Relaxed structures: F-43m BN(110) on Cc Cu2GeS3(010)

4 cells of BN(110) on 1 of Cu2GeS3(010), with [1-11] along [100]; the film is strained by +3.0% and +2.2% in the plane and −0.4% along its normal. The learned potential PET-MAD placed the film on the substrate, for up to three pairs of terminations. DFT then relaxed up to 6 Å on each side of the interface, with the rest of the substrate held and the rest of the film rigid, and the same atoms of each slab alone.

The strained slab of F-43m BN(110) alone (44 B and 44 N atoms), relaxed in r2SCAN+rVV10:
88
Lattice="6.4006 0 0 2.0957 6.0674 0 0 0 25.92" pbc="T T F"
N 7.238 3.326 6.649
N 2.96 4.844 6.649
N 2.989 0.289 6.654
N 5.114 1.808 6.651
B 1.542 0.073 6.844
B 3.668 1.586 6.843
B 5.792 3.106 6.845
B 7.916 4.623 6.847
N 0.877 1.009 7.836
B 5.698 0.975 7.821
B 1.426 2.497 7.821
N 3.008 2.521 7.838
B 3.545 4.014 7.822
N 5.126 4.04 7.836
B 5.672 5.527 7.824
N 7.249 5.555 7.84
B 1.436 0.221 9.164
N 3.033 0.224 9.158
B 3.562 1.736 9.169
N 5.159 1.739 9.158
B 5.683 3.254 9.165
N 7.281 3.256 9.16
N 3.003 4.775 9.161
B 7.806 4.769 9.167
N 0.89 0.989 10.417
B 5.69 0.989 10.417
B 1.414 2.506 10.417
N 3.014 2.506 10.417
B 3.538 4.023 10.417
N 5.138 4.023 10.417
B 5.662 5.54 10.417
N 7.262 5.54 10.417
B 1.428 0.231 11.688
N 3.028 0.231 11.688
B 3.552 1.747 11.688
N 5.152 1.747 11.688
B 5.676 3.264 11.688
N 7.276 3.264 11.688
N 3 4.781 11.688
B 7.8 4.781 11.688
N 0.89 0.989 12.959
B 5.69 0.989 12.959
B 1.414 2.506 12.959
N 3.014 2.506 12.959
B 3.538 4.023 12.959
N 5.138 4.023 12.959
B 5.662 5.54 12.959
N 7.262 5.54 12.959
B 1.428 0.231 14.23
N 3.028 0.231 14.23
B 3.552 1.747 14.23
N 5.152 1.747 14.23
B 5.676 3.264 14.23
N 7.276 3.264 14.23
N 3 4.781 14.23
B 7.8 4.781 14.23
N 0.89 0.989 15.501
B 5.69 0.989 15.501
B 1.414 2.506 15.501
N 3.014 2.506 15.501
B 3.538 4.023 15.501
N 5.138 4.023 15.501
B 5.662 5.54 15.501
N 7.262 5.54 15.501
B 1.431 0.226 16.745
B 3.555 1.743 16.745
B 5.679 3.26 16.745
B 7.804 4.777 16.745
N 3.03 0.23 16.759
N 5.154 1.747 16.759
N 7.278 3.264 16.759
N 3.002 4.78 16.759
N 0.874 1.014 18.077
B 5.693 0.986 18.089
B 1.417 2.503 18.089
N 2.998 2.53 18.077
B 3.541 4.02 18.089
N 5.122 4.047 18.077
B 5.665 5.537 18.089
N 7.246 5.564 18.077
B 1.541 0.073 19.061
B 3.666 1.589 19.061
B 5.79 3.106 19.061
B 7.914 4.623 19.061
N 2.983 0.297 19.267
N 5.107 1.814 19.267
N 7.231 3.331 19.267
N 2.954 4.847 19.267
